Relaxed point defects in SrZnAsF (P4/nmm)

Each is one defect in a periodic cell, named by the atoms that it adds and removes. Nearby atoms may have rearranged, and its site needn't be the most stable one. Unless it was free, the lattice is the bulk crystal's, which may come from another functional.

One F vacancy (As16F15Sr16Zn16, charge +1), loosely relaxed in r2SCAN:
63
Lattice="-8.1959 -8.1959 0 8.1959 -8.1959 0 0 -8.1959 9.1222" pbc="T T T"
F -1.035 -15.365 0.016
F -1.012 -7.17 0.018
F 3.075 -7.169 0.001
Sr -3.084 -11.256 1.383
Sr 1.036 -11.278 1.381
Sr 5.114 -11.279 1.382
Sr 1.046 -7.17 1.4
Sr 5.103 -7.168 1.401
Sr 1.036 -3.062 1.381
Sr 0.89 -15.365 1.526
Sr -2.94 -7.169 1.529
As -1.038 -17.416 3.034
As 3.079 -13.352 2.986
As -5.114 -13.309 3.021
As -1.039 -13.314 3.033
As -5.121 -9.182 2.986
As -1.004 -9.221 3.033
As 3.08 -9.229 3.019
As -1 -5.121 3.033
Zn 1.028 -17.4 4.542
Zn -7.15 -13.313 4.55
Zn 1.03 -13.33 4.537
Zn 5.13 -13.332 4.537
Zn 3.069 -11.296 4.541
Zn -5.121 -11.24 4.538
Zn -3.07 -9.205 4.542
Zn -1.026 -19.466 4.572
Zn -1.054 -15.364 4.603
Zn 3.071 -15.366 4.583
Zn -3.08 -13.319 4.555
Zn -1.027 -11.268 4.571
Zn 1.044 -9.217 4.55
Zn 5.116 -9.222 4.553
Zn -0.995 -7.173 4.604
Zn 3.075 -7.172 4.56
As 1.025 -19.445 6.083
As -3.109 -15.367 6.135
As 1.012 -15.364 6.098
As 5.132 -15.364 6.096
As -3.072 -11.251 6.085
As 1.019 -11.286 6.084
As 5.122 -11.291 6.083
As 1.064 -7.169 6.132
Sr -5.12 -17.542 7.59
Sr -5.121 -13.189 7.589
Sr -1.01 -21.523 7.735
Sr -1.036 -17.403 7.736
Sr 3.076 -17.392 7.717
Sr -1.034 -13.328 7.737
Sr 3.076 -13.339 7.716
Sr -1.011 -9.208 7.735
F 1.118 -21.602 9.118
F -3.068 -21.51 9.117
F -1.026 -19.463 9.121
F 3.075 -19.452 9.103
F 1.024 -17.417 9.116
F 5.128 -17.416 9.118
F -7.079 -17.325 9.118
F -3.162 -17.322 9.12
F -3.161 -13.409 9.118
F 1.025 -13.314 9.117
F -1.024 -11.267 9.121
F 3.074 -11.279 9.102

One As vacancy (As15F16Sr16Zn16, charge -3), loosely relaxed in r2SCAN:
63
Lattice="-8.1959 -8.1959 0 8.1959 -8.1959 0 0 -8.1959 9.1222" pbc="T T T"
F -0.951 -15.367 0.031
F 3.148 -7.172 0.04
Sr 1.057 -7.172 1.339
Sr 1.047 -11.285 1.395
Sr 5.129 -11.298 1.371
Sr -3.067 -11.244 1.37
Sr -3.054 -7.172 1.41
Sr 5.185 -7.172 1.404
Sr 1.047 -3.061 1.395
Sr 1.078 -15.367 1.519
As -1.049 -17.515 2.886
As -1.055 -13.224 2.887
As -5.116 -13.354 2.987
As 3.017 -13.273 3.034
As -5.171 -9.27 3.025
As -1.026 -9.178 3.01
As 3.079 -9.185 2.983
As -1.028 -5.168 3.009
Zn -5.05 -15.37 4.538
Zn 4.982 -13.468 4.537
Zn -3.005 -13.326 4.457
Zn -5.126 -11.276 4.51
Zn 3.067 -11.26 4.508
Zn 7.191 -11.291 4.503
Zn -1.008 -11.249 4.505
Zn 1.041 -9.168 4.523
Zn 5.195 -9.222 4.455
Zn -3.213 -9.07 4.543
Zn 1.039 -5.167 4.523
Zn -0.725 -15.362 4.586
Zn -0.998 -7.172 4.624
Zn 1.01 -17.336 4.654
Zn 1.008 -13.388 4.662
As -2.936 -15.372 6.01
As -3.052 -11.279 6.036
As 5.143 -11.265 6.037
As 1.032 -19.572 6.063
Zn 1.321 -15.364 6.059
As 5.223 -15.365 6.139
As 1.033 -11.16 6.063
As 1.129 -7.166 6.102
Sr -0.933 -17.434 7.61
Sr -0.935 -13.301 7.611
Sr -0.981 -21.539 7.705
Sr -5.078 -17.406 7.68
Sr 3.125 -17.404 7.661
Sr -5.078 -13.328 7.68
Sr 3.123 -13.332 7.661
Sr -0.982 -9.196 7.707
F -0.964 -15.368 9.016
F -3.038 -21.501 9.088
F 1.074 -21.535 9.11
F 3.093 -19.478 9.072
F -0.998 -19.435 9.057
F -7.121 -17.396 9.11
F -3.017 -17.387 9.079
F 1.067 -17.437 9.097
F 5.157 -17.431 9.091
F -5.077 -15.366 9.11
F -3.017 -13.348 9.079
F 1.066 -13.299 9.095
F -0.998 -11.301 9.056
F 3.094 -11.258 9.07

One As vacancy (As15F16Sr16Zn16, charge -1), relaxed in r2SCAN:
63
Lattice="-8.1959 -8.1959 0 8.1959 -8.1959 0 0 -8.1959 9.1222" pbc="T T T"
F -1.007 -15.375 0.012
F 3.09 -11.285 0.023
F 5.153 -9.236 0.03
F -5.13 -7.164 0.006
F -3.092 -5.11 0.03
F -1.037 -3.065 0.02
Sr -3.073 -11.264 1.346
Sr 1.01 -11.259 1.38
Sr 5.126 -11.271 1.449
Sr -3.09 -7.181 1.406
Sr 1.026 -7.171 1.366
Sr 5.144 -7.162 1.41
Sr 1.04 -3.08 1.382
Sr 1.028 -15.367 1.452
As -1.083 -13.221 2.899
As -5.066 -9.304 2.918
As -5.148 -13.368 2.984
As -0.996 -9.168 2.99
As 3.094 -9.241 3.006
As -1.043 -5.1 3.005
As -0.911 -17.318 3.174
As 2.966 -13.426 3.188
Zn -3.028 -17.363 4.548
Zn -3.034 -13.359 4.478
Zn -5.11 -11.292 4.487
Zn -1.035 -11.247 4.484
Zn -3.107 -9.171 4.484
Zn 1.034 -9.223 4.516
Zn 1.024 -5.126 4.513
Zn -0.997 -19.444 4.561
Zn 5.085 -13.373 4.557
Zn 3.046 -11.295 4.558
Zn -1.019 -7.158 4.574
Zn 3.07 -7.184 4.575
Zn 1.212 -17.32 4.675
Zn 0.831 -13.423 4.657
Zn -0.769 -15.248 4.916
Zn 2.805 -15.486 4.962
As -3.069 -11.269 6.033
As 1.054 -19.466 6.087
As 5.181 -15.388 6.103
As -3.114 -15.344 6.092
As 1 -11.285 6.085
As 5.123 -11.265 6.071
As 1.026 -7.174 6.077
Sr -1.008 -21.529 7.714
Sr 3.141 -17.453 7.686
Sr -5.13 -17.404 7.702
Sr -1.044 -17.408 7.652
Sr -5.119 -13.325 7.702
Sr -1.082 -13.285 7.68
Sr 3.105 -13.325 7.659
Sr -1.017 -9.216 7.706
F 1.037 -17.374 9.012
F -1.007 -15.358 9.044
F 1.022 -13.361 9.013
F 1.039 -21.517 9.119
F -1.013 -19.431 9.056
F -3.059 -17.398 9.07
F 3.068 -15.378 9.056
F 5.115 -13.332 9.073
F 3.064 -11.293 9.063
F 1.025 -9.218 9.116

One As vacancy (As15F16Sr16Zn16, charge -2, atomic moments summing to 0.5 μB), relaxed in r2SCAN:
63
Lattice="-8.1959 -8.1959 0 8.1959 -8.1959 0 0 -8.1959 9.1222" pbc="T T T"
F -0.949 -15.367 0.025
F 3.149 -7.172 0.053
Sr 1.052 -11.274 1.383
Sr 5.128 -11.299 1.38
Sr -3.069 -11.24 1.38
Sr -3.06 -7.17 1.413
Sr 1.056 -7.171 1.352
Sr 5.188 -7.172 1.404
Sr 1.052 -3.069 1.383
Sr 1.085 -15.367 1.478
As -1.053 -17.499 2.907
As -1.056 -13.241 2.91
As -5.106 -13.344 2.99
As 3.026 -13.296 3.044
As -5.167 -9.241 3.041
As -1.033 -9.184 3.011
As 3.09 -9.196 2.99
As -1.031 -5.16 3.013
Zn 0.988 -17.369 4.52
Zn -5.039 -15.37 4.534
Zn 0.987 -13.364 4.524
Zn -3.016 -13.319 4.488
Zn -5.112 -11.273 4.51
Zn 3.079 -11.267 4.513
Zn 7.167 -11.307 4.519
Zn -1.033 -11.234 4.516
Zn 1.04 -9.191 4.496
Zn 5.183 -9.223 4.487
Zn 1.042 -5.151 4.501
Zn -0.752 -15.368 4.558
Zn 4.99 -13.467 4.563
Zn -3.206 -9.065 4.561
Zn -1.006 -7.173 4.622
As -2.93 -15.369 6.021
Zn 1.381 -15.368 5.998
As 1.033 -19.496 6.052
As -3.057 -11.273 6.054
As 5.14 -11.265 6.056
As 1.031 -11.238 6.052
As 1.131 -7.173 6.074
As 5.231 -15.366 6.155
Sr -0.963 -17.431 7.646
Sr -0.963 -13.303 7.644
Sr -0.983 -21.533 7.708
Sr -5.076 -17.412 7.681
Sr 3.147 -17.396 7.692
Sr -5.076 -13.323 7.681
Sr 3.147 -13.339 7.692
Sr -0.983 -9.201 7.708
F -0.97 -15.367 9.03
F -3.026 -21.498 9.109
F 1.076 -21.526 9.099
F 3.099 -19.478 9.08
F -1.001 -19.437 9.072
F -7.12 -17.404 9.099
F -3.026 -17.39 9.089
F 1.065 -17.423 9.087
F 5.169 -17.434 9.109
F -5.076 -15.367 9.098
F -3.026 -13.344 9.088
F 1.064 -13.312 9.086
F -1.001 -11.298 9.071
F 3.099 -11.257 9.08

One interstitial F atom (As16F17Sr16Zn16, charge -1), loosely relaxed in r2SCAN:
65
Lattice="-8.1959 -8.1959 0 8.1959 -8.1959 0 0 -8.1959 9.1222" pbc="T T T"
F -1.006 -15.35 0.033
F -1.01 -11.282 0.037
F -7.155 -9.209 0.03
F -3.086 -9.204 0.028
F 1.042 -9.236 0.036
F 5.107 -9.242 0.037
F -1.038 -7.153 0.036
F 3.075 -7.162 0.01
F 1.048 -5.124 0.007
F 5.114 -5.124 0.005
F -1.036 -3.086 0.043
F 3.075 -3.093 0.007
F 3.108 -13.401 0.897
Sr 1.158 -15.245 1.3
Sr 1.134 -11.382 1.329
Sr 5.005 -11.397 1.317
Sr -3.209 -7.038 1.287
Sr -3.063 -11.255 1.401
Sr 1.014 -7.181 1.407
Sr 5.137 -7.183 1.403
Sr 1.017 -3.061 1.403
As -1.02 -17.415 2.971
As -5.117 -13.316 2.994
As -0.974 -13.32 3.034
As 3.078 -9.262 3.036
As -5.118 -9.165 3.026
As -1.019 -9.222 2.974
As -1.072 -5.126 3.034
As 3.066 -13.298 3.487
Zn 1.011 -17.402 4.514
Zn -1.015 -15.392 4.537
Zn -3.058 -13.321 4.523
Zn -5.118 -11.26 4.54
Zn -1.013 -11.246 4.541
Zn 7.168 -11.247 4.535
Zn -3.049 -9.211 4.516
Zn 1.01 -9.227 4.522
Zn 5.151 -9.232 4.52
Zn -1.037 -7.195 4.541
Zn 3.072 -7.174 4.547
Zn 1.022 -5.122 4.524
Zn 3.072 -15.41 4.746
Zn 0.962 -13.314 4.733
Zn 5.184 -13.316 4.725
Zn 3.073 -11.211 4.768
As 1.02 -19.454 6.053
As -3.062 -15.378 6.053
As -3.064 -11.259 6.052
As 1.011 -7.18 6.057
As 0.966 -15.428 6.182
As 5.183 -15.426 6.182
As 0.958 -11.202 6.191
As 5.197 -11.211 6.185
Sr -1.087 -21.512 7.666
Sr -5.12 -17.505 7.651
Sr 3.076 -17.361 7.675
Sr -5.121 -13.321 7.667
Sr -0.94 -13.315 7.665
Sr 3.08 -13.324 7.696
Sr -1.021 -17.415 7.795
Sr -1.023 -9.222 7.798
F 0.883 -21.499 8.929
F 3.067 -19.335 8.95
F -5.128 -15.542 8.887
F -2.912 -13.303 8.904

One interstitial As atom (As17F16Sr16Zn16, charge +1), loosely relaxed in r2SCAN:
65
Lattice="-8.1959 -8.1959 0 8.1959 -8.1959 0 0 -8.1959 9.1222" pbc="T T T"
F -1.038 -7.143 0.049
F 0.992 -9.221 0.082
F 3.07 -7.153 0.103
F -3.17 -5.101 0.103
F 0.986 -5.092 0.077
F -1.051 -2.978 0.128
F 3.06 -11.464 0.231
F 5.291 -9.223 0.232
Sr -3.05 -11.295 1.229
Sr 0.98 -15.35 1.342
Sr -3.074 -7.217 1.323
Sr 0.931 -11.301 1.44
Sr 0.993 -7.146 1.447
Sr 1.053 -3.062 1.377
Sr 5.135 -7.101 1.459
Sr 5.151 -11.306 1.609
As -4.943 -9.41 2.75
As -1.138 -13.231 2.948
As -5.154 -13.331 3.03
As 2.983 -13.335 3.022
As -1.011 -9.223 3.007
As 3.089 -9.247 3.028
As -0.956 -17.373 3.073
As -1.078 -5.116 3.056
Zn 3.275 -15.499 3.999
Zn 1.206 -17.661 4.214
Zn -1.136 -15.294 4.436
Zn 0.924 -13.153 4.45
Zn -3.042 -9.287 4.488
Zn -1.014 -7.189 4.481
Zn 3.03 -7.167 4.549
Zn -1.031 -19.463 4.631
Zn -3.074 -17.394 4.591
Zn -3.1 -13.271 4.575
Zn 5.053 -13.304 4.575
Zn -5.069 -11.314 4.558
Zn 3.033 -11.254 4.635
Zn -1.062 -11.248 4.596
Zn 1.027 -9.184 4.56
Zn 1.006 -5.097 4.554
As 2.226 -16.245 6.008
As 4.969 -15.402 6.032
As 1.062 -19.417 6.07
As -3.135 -15.324 6.091
As 5.1 -11.259 6.109
As -3.103 -11.223 6.141
As 0.979 -11.172 6.102
As 0.941 -7.125 6.09
As 0.478 -14.773 6.245
Sr -1.049 -21.491 7.671
Sr -5.141 -17.407 7.703
Sr -0.971 -17.341 7.683
Sr -5.168 -13.324 7.736
Sr 2.988 -13.34 7.731
Sr -1.029 -9.189 7.745
Sr -1.168 -13.161 7.945
Sr 3.225 -17.602 8.278
F -0.996 -19.439 9.022
F -3.036 -17.406 9.002
F 5.094 -13.359 9.033
F 3.048 -11.29 9.041
F 0.966 -21.505 9.09
F -5.155 -15.368 9.103
F 7.132 -15.325 9.092
F 1.013 -9.202 9.106

One interstitial As atom (As17F16Sr16Zn16, charge +3), loosely relaxed in r2SCAN:
65
Lattice="-8.1959 -8.1959 0 8.1959 -8.1959 0 0 -8.1959 9.1222" pbc="T T T"
F -2.964 -13.332 0.048
F 3.065 -7.265 0.031
F 0.887 -5.135 0.041
F -5.132 -11.123 0.079
Sr 0.979 -15.396 1.283
Sr 0.996 -11.246 1.32
Sr 5.126 -11.244 1.317
Sr -3.05 -7.208 1.282
Sr 0.929 -3.033 1.346
Sr -2.997 -11.236 1.354
Sr 0.976 -7.238 1.363
Sr 5.151 -7.236 1.372
As -5.135 -9.409 2.79
As -5.135 -13.349 2.903
As -1.103 -13.298 2.882
As 3.058 -9.217 2.934
As -0.955 -5.102 2.874
As -1.027 -17.406 2.969
As -1.042 -9.201 2.968
As 3.066 -13.4 3.053
Zn 3.044 -15.866 4.284
Zn 1.019 -17.541 4.419
Zn -1.07 -15.331 4.435
Zn 0.73 -13.168 4.397
Zn 5.41 -13.176 4.373
Zn -3.092 -9.34 4.401
Zn -0.99 -7.131 4.431
Zn -0.989 -19.422 4.533
Zn -3.117 -13.317 4.464
Zn -5.136 -11.36 4.483
Zn -1.083 -11.222 4.531
Zn 0.994 -9.186 4.495
Zn 5.129 -9.191 4.487
Zn 3.065 -7.162 4.47
Zn 1.058 -5.122 4.471
Zn 3.051 -11.006 4.579
As 3.086 -13.757 5.474
As 1.084 -15.389 5.937
As 5.053 -15.392 5.935
As 1.031 -19.474 6.034
As -3.054 -15.364 6.02
As -3.104 -11.268 6.03
As 1.008 -11.287 6.04
As 5.108 -11.299 6.032
As 0.987 -7.167 6.026
Sr -1.031 -17.435 7.645
Sr -1.031 -9.242 7.645
Sr -0.993 -21.513 7.694
Sr 3.061 -17.467 7.713
Sr -5.132 -17.383 7.686
Sr -5.131 -13.329 7.665
Sr -1.08 -13.316 7.692
Sr 3.059 -13.255 8.267
F -1.009 -19.456 9.034
F -3.056 -17.427 9.019
F 1.003 -17.428 9.035
F 5.126 -17.425 9.033
F -1.025 -15.392 9.014
F 7.146 -15.391 9.016
F -1.064 -11.258 9.032
F 0.99 -9.222 9.02
F 1.043 -21.515 9.1
F 3.062 -19.506 9.113
F -5.133 -15.356 9.089
F -3.11 -13.321 9.101

One interstitial As atom (As17F16Sr16Zn16, charge -1), loosely relaxed in r2SCAN:
65
Lattice="-8.1959 -8.1959 0 8.1959 -8.1959 0 0 -8.1959 9.1222" pbc="T T T"
F -1.009 -15.342 0.03
F 0.998 -13.333 0.026
F -7.146 -9.207 0.027
F -5.146 -7.199 0.028
F -1.03 -7.168 0.049
F 3.077 -7.179 0.045
F 1.037 -9.227 0.059
F 1.016 -5.119 0.064
F 3.074 -11.392 0.161
F 5.254 -9.224 0.161
F -3.212 -5.127 0.158
F -1.029 -2.945 0.163
Sr -3.077 -11.272 1.192
Sr 0.951 -11.267 1.404
Sr -3.081 -7.248 1.407
Sr 1.023 -7.173 1.445
Sr 5.12 -7.103 1.412
Sr 1.095 -3.078 1.406
Sr 1.02 -15.367 1.46
Sr 5.118 -11.269 1.607
As -1.177 -13.17 2.873
As -4.978 -9.372 2.869
As -5.143 -13.347 3.015
As -1.004 -9.197 3.014
As 3.077 -9.233 3.013
As -1.028 -5.112 3.007
As -1.02 -17.363 3.062
As 3.061 -13.373 3.066
Zn 1.088 -17.706 4.301
Zn 0.956 -13.033 4.305
Zn 3.314 -15.478 4.397
Zn -1.265 -15.258 4.397
Zn -1.01 -19.492 4.596
Zn -3.102 -17.396 4.595
Zn -3.119 -13.289 4.563
Zn 5.155 -13.343 4.59
Zn -5.087 -11.317 4.562
Zn -1.065 -11.224 4.565
Zn 3.053 -11.247 4.599
Zn -3.03 -9.254 4.552
Zn 1.029 -9.145 4.587
Zn -0.961 -7.169 4.578
Zn 3.009 -7.179 4.583
Zn 1.021 -5.201 4.584
As 1.761 -16.256 6.029
As 0.29 -14.483 6.034
As 1.056 -19.614 6.062
As 5.264 -15.394 6.083
As -3.21 -15.348 6.087
As -3.075 -11.27 6.141
As 5.119 -11.274 6.096
As 0.99 -11.126 6.063
As 1.025 -7.172 6.139
Sr -0.902 -17.31 7.593
Sr 2.953 -13.431 7.592
Sr -1.017 -21.525 7.688
Sr -5.13 -17.41 7.686
Sr -5.168 -13.362 7.744
Sr -0.977 -9.177 7.745
Sr 3.245 -17.572 8.041
Sr -1.191 -13.162 8.055
F -0.992 -19.409 8.991
F -3.02 -17.386 8.989
F 5.067 -13.355 8.992
F 3.036 -11.328 8.991

One interstitial As atom (As17F16Sr16Zn16, charge +2, atomic moments summing to 0.6 μB), loosely relaxed in r2SCAN:
65
Lattice="-8.1959 -8.1959 0 8.1959 -8.1959 0 0 -8.1959 9.1222" pbc="T T T"
F -5.134 -11.143 0.044
Sr 1.003 -15.366 1.33
Sr 0.985 -11.243 1.34
Sr 5.137 -11.229 1.308
Sr -3.076 -7.174 1.325
Sr 0.993 -7.195 1.339
Sr 5.13 -7.179 1.34
Sr -3.031 -11.253 1.355
Sr 0.963 -3.042 1.351
As -5.137 -9.349 2.825
As -1.07 -17.407 2.914
As -5.13 -13.325 2.92
As -1.073 -13.307 2.918
As 3.109 -13.198 2.95
As -1.017 -9.217 2.932
As 3.059 -9.142 2.924
As -0.952 -5.114 2.892
Zn 5.385 -13.062 4.341
Zn 0.89 -17.56 4.427
Zn -1.106 -15.371 4.441
Zn -3.032 -9.356 4.4
Zn -0.975 -7.16 4.424
Zn -0.996 -19.408 4.532
Zn -3.108 -13.319 4.49
Zn 0.793 -13.231 4.465
Zn -5.131 -11.34 4.485
Zn -1.055 -11.239 4.532
Zn 3.058 -11.063 4.479
Zn 1.016 -9.196 4.491
Zn 5.104 -9.173 4.488
Zn 3.058 -7.135 4.475
Zn 1.058 -5.129 4.492
Zn 2.961 -16.197 4.678
As 3.235 -13.986 5.235
As 1.029 -19.49 6.039
As 0.918 -15.47 6.021
As 5.162 -15.463 5.964
As -3.084 -15.357 6.029
As -3.095 -11.283 6.036
As 1.02 -11.276 6.024
As 5.13 -11.227 6.02
As 0.996 -7.174 6.03
Sr -0.997 -21.511 7.683
Sr -5.132 -17.377 7.667
Sr -1.066 -17.431 7.682
Sr -5.132 -13.33 7.667
Sr -1.073 -13.321 7.682
Sr -0.996 -9.238 7.669
Sr 3.054 -17.475 7.767
Sr 3.038 -13.206 8.035
F 5.134 -17.405 9.037
F 7.166 -15.37 9.042
F -1.042 -11.263 9.036
F -3.019 -21.505 9.101
F 1.034 -21.508 9.092
F -1.025 -19.469 9.05
F 3.056 -19.506 9.119
F -3.088 -17.409 9.06
F 0.992 -17.425 9.059
F -5.135 -15.352 9.083
F -1.048 -15.373 9.053
F 3.06 -15.388 9.084
F -3.1 -13.311 9.084
F 0.926 -13.31 9.121
F 1.015 -9.204 9.053

One interstitial Sr atom (As16F16Sr17Zn16, charge +2), relaxed in r2SCAN:
65
Lattice="-8.1959 -8.1959 0 8.1959 -8.1959 0 0 -8.1959 9.1222" pbc="T T T"
F -3.087 -13.319 0.022
F -5.119 -11.285 0.023
F -1.053 -11.246 0.003
F -3.046 -9.249 0.001
F 1.005 -9.192 0.001
F 5.152 -9.192 0.002
F -0.991 -7.198 0.005
F 3.077 -7.157 0.024
F 7.143 -7.195 0.003
F 1.046 -5.124 0.023
F -0.989 -3.049 0.005
F 1.007 -1.055 0
F 0.807 -13.318 0.212
Sr 3.087 -13.315 0.222
F 3.075 -11.036 0.235
F -5.121 -7.399 0.227
F -2.832 -5.123 0.23
Sr -3.087 -11.283 1.398
Sr 1.043 -7.159 1.398
Sr 5.109 -7.158 1.398
Sr 1.044 -3.088 1.398
Sr 0.861 -15.532 1.511
Sr 0.859 -11.105 1.514
Sr 5.296 -11.102 1.52
Sr -2.902 -7.339 1.519
As -0.968 -13.318 2.992
As 3.076 -9.272 3.003
As -5.118 -9.17 3.005
As -1.074 -5.122 2.993
As -1.022 -17.416 3.083
As -5.122 -13.319 3.136
As 3.072 -13.32 3.102
As -1.022 -9.223 3.084
Zn -2.902 -13.322 4.437
Zn 0.858 -5.121 4.438
Zn -5.121 -11.092 4.47
Zn 3.068 -7.353 4.47
Zn 1.033 -17.379 4.581
Zn -0.986 -15.363 4.594
Zn 3.075 -15.381 4.62
Zn 1.012 -13.319 4.593
Zn 5.14 -13.32 4.59
Zn -0.99 -11.28 4.597
Zn 3.069 -11.259 4.615
Zn 7.136 -11.273 4.598
Zn 1.029 -9.263 4.581
Zn 5.119 -9.259 4.581
Zn -3.072 -9.183 4.584
Zn -1.06 -7.166 4.598
As 1.002 -19.437 6.078
As -3.047 -15.394 6.074
As 1.037 -15.356 6.123
As 5.115 -15.355 6.124
As 1.035 -11.284 6.124
As 5.112 -11.283 6.117
As -3.047 -11.246 6.076
As 0.999 -7.203 6.077
Sr -5.124 -13.321 6.402
Sr -1.02 -17.417 7.709
Sr 3.078 -13.319 7.731
Sr -1.019 -9.222 7.709
Sr -1.059 -21.514 7.755
Sr -5.118 -17.452 7.754
Sr 3.078 -17.381 7.755
Sr -0.98 -13.32 7.757

One interstitial Zn atom (As16F16Sr16Zn17, charge +2), loosely relaxed in r2SCAN:
65
Lattice="-8.1959 -8.1959 0 8.1959 -8.1959 0 0 -8.1959 9.1222" pbc="T T T"
F -3.08 -13.302 0.013
F -5.114 -11.272 0.017
F -1.054 -11.287 0.029
F 3.096 -11.265 0.022
F -3.09 -9.245 0.025
F 5.131 -9.242 0.002
F -3.065 -5.097 0.015
F -1.047 -3.067 0.003
Sr 1.024 -15.371 0.808
Sr -3.084 -11.274 1.412
Sr 1.025 -11.262 1.364
Sr 5.13 -11.26 1.413
Sr -3.066 -7.166 1.368
Sr 1.02 -7.169 1.385
Sr 5.106 -7.177 1.359
Sr 1.014 -3.084 1.363
As -0.938 -13.449 3.024
As -5.114 -13.296 3.012
As 3.065 -13.338 3.003
As -1.043 -9.231 3.005
As 3.072 -9.197 3.008
As -5.266 -9.103 3.035
As -1.007 -5.115 3.018
As -0.954 -17.336 3.069
Zn 0.895 -15.514 3.671
Zn -3.09 -13.345 4.534
Zn 5.154 -13.308 4.522
Zn -0.999 -11.283 4.523
Zn 3.081 -11.24 4.534
Zn -3.098 -9.183 4.502
Zn 1.019 -9.216 4.545
Zn 5.097 -9.189 4.539
Zn -0.989 -19.491 4.578
Zn 1.088 -13.157 4.597
Zn -5.153 -11.299 4.569
Zn -1.021 -7.177 4.576
Zn 3.027 -7.167 4.576
Zn 1.031 -5.173 4.553
Zn 3.226 -15.287 4.663
Zn 1.049 -17.68 4.774
Zn -1.275 -15.349 4.784
As -3.07 -11.263 6.003
As 5.136 -11.253 6.039
As 5.148 -15.363 6.132
As 1.026 -11.261 6.112
As 1.004 -7.199 6.118
As 1.028 -19.577 6.192
As -3.182 -15.365 6.182
As 1.008 -15.394 6.18
Sr -1.09 -9.29 7.628
Sr -1.099 -21.474 7.664
Sr -5.076 -17.492 7.658
Sr -5.059 -13.26 7.685
Sr -1.05 -17.442 7.776
Sr 3.088 -17.43 7.758
Sr -1.036 -13.307 7.75
Sr 3.079 -13.309 7.75
F 1.018 -21.416 8.98
F -5.019 -15.377 8.984
F 7.062 -15.385 8.966
F 1.01 -9.333 8.961
F 1.023 -17.419 9.113
F -1.029 -15.367 9.114
F 3.067 -15.367 9.11
F 1.021 -13.32 9.107

One interstitial Zn atom (As16F16Sr16Zn17, charge +1, atomic moments summing to 0.6 μB), loosely relaxed in r2SCAN:
65
Lattice="-8.1959 -8.1959 0 8.1959 -8.1959 0 0 -8.1959 9.1222" pbc="T T T"
F -3.088 -13.308 0.016
F -5.119 -11.279 0.017
F -1.051 -11.275 0.028
F 3.088 -11.261 0.026
F -3.081 -9.24 0.022
F 5.123 -9.234 0.011
F -3.064 -5.104 0.021
F -1.041 -3.073 0.013
Sr 1.029 -15.355 0.778
Sr -3.086 -11.273 1.42
Sr 1.019 -11.264 1.388
Sr 5.125 -11.263 1.418
Sr -3.07 -7.171 1.387
Sr 1.02 -7.173 1.393
Sr 5.114 -7.174 1.383
Sr 1.017 -3.079 1.383
As -5.124 -13.33 3.02
As -1.006 -13.347 3.036
As 3.072 -13.31 3.016
As -1.027 -9.213 3.018
As 3.079 -9.204 3.018
As -1.019 -5.125 3.023
As -0.986 -17.396 3.073
As -5.171 -9.211 3.056
Zn 0.927 -15.52 3.552
Zn -3.091 -13.303 4.535
Zn 5.133 -13.296 4.532
Zn -1.037 -11.262 4.541
Zn 3.089 -11.246 4.541
Zn -3.074 -9.222 4.535
Zn 5.111 -9.22 4.547
Zn 3.215 -15.32 4.622
Zn 1.051 -13.167 4.579
Zn -5.115 -11.309 4.562
Zn 7.164 -11.302 4.577
Zn 1.027 -9.21 4.556
Zn -1.022 -7.173 4.575
Zn 3.035 -7.174 4.574
Zn 1.025 -5.166 4.556
Zn 1.05 -17.675 4.716
Zn -1.246 -15.327 4.712
As 1.004 -15.382 6.13
As 5.139 -15.364 6.123
As -3.077 -11.268 6.084
As 1.023 -11.253 6.109
As 5.119 -11.263 6.092
As 1.009 -7.187 6.13
As 1.025 -19.564 6.17
As -3.154 -15.365 6.157
Sr -1.089 -9.286 7.644
Sr -1.106 -21.463 7.663
Sr -5.072 -17.49 7.661
Sr -5.054 -13.255 7.676
Sr -1.034 -13.308 7.747
Sr 3.073 -13.314 7.741
Sr -1.044 -17.435 7.761
Sr 3.082 -17.426 7.751
F 1.018 -21.389 8.968
F -4.998 -15.373 8.98
F 7.048 -15.376 8.97
F 1.016 -9.338 8.968
F 1.02 -17.419 9.116
F -1.03 -15.369 9.119
F 3.068 -15.369 9.119
F 1.02 -13.322 9.114

F in place of one Sr atom (As16F17Sr15Zn16, charge -3), relaxed in r2SCAN:
64
Lattice="-8.1959 -8.1959 0 8.1959 -8.1959 0 0 -8.1959 9.1222" pbc="T T T"
F -5.041 -11.328 0.003
F -1 -11.247 0.041
F 3.158 -11.212 0.002
F -2.995 -9.223 0.026
F -0.99 -7.171 0.02
F -2.994 -5.108 0.018
F -1.025 -3.082 0.001
F 5.141 -9.322 0.178
F 3.04 -7.21 0.182
F -3.042 -13.149 0.311
F -0.72 -15.416 0.363
Sr 1.083 -11.285 1.395
Sr -3.103 -7.162 1.437
Sr 1.059 -3.057 1.352
Sr 5.164 -11.312 1.48
Sr -3.034 -11.176 1.52
Sr 1.026 -7.174 1.469
Sr 5.294 -7.177 1.478
As 3.057 -13.234 2.918
As -5.179 -9.304 2.884
As -0.927 -9.252 2.986
As -0.942 -5.09 2.992
As -1.011 -17.467 3.088
As -5.097 -13.324 3.095
As -0.987 -13.286 3.077
As 3.107 -9.223 3.116
Zn 2.951 -15.38 4.248
Zn 5.117 -13.28 4.419
Zn -3.092 -9.304 4.353
Zn 1.063 -17.437 4.524
Zn -0.971 -15.373 4.543
Zn 1.079 -13.306 4.525
Zn -0.998 -7.175 4.495
Zn -0.994 -19.483 4.641
Zn -3.018 -17.468 4.624
Zn -5.088 -15.364 4.638
Zn -7.148 -13.293 4.605
Zn -3.016 -13.296 4.595
Zn -0.984 -11.269 4.63
Zn 3.121 -11.318 4.631
Zn -5.09 -11.233 4.59
Zn 1.047 -9.251 4.629
As 5.01 -15.429 5.641
As 1.081 -19.449 6.14
As -3.012 -15.379 6.128
As 1.092 -15.373 6.059
As 1.077 -11.299 6.147
As -3.036 -11.227 6.138
As 0.998 -7.165 6.114
As 5.174 -11.352 6.177
Sr -0.969 -17.437 7.735
Sr -0.96 -13.309 7.724
Sr -5.096 -17.42 7.792
Sr 3.211 -17.335 7.773
Sr 3.302 -13.459 7.837
Sr -5.09 -13.328 7.786
Sr -1.033 -9.026 7.929
Sr -1.01 -21.687 8.025
F 5.389 -15.213 8.23
F 1.104 -21.305 9.011
F -4.893 -15.37 8.995
F 1.065 -9.443 8.952
F 1.088 -17.397 9.113
F 1.102 -13.356 9.106
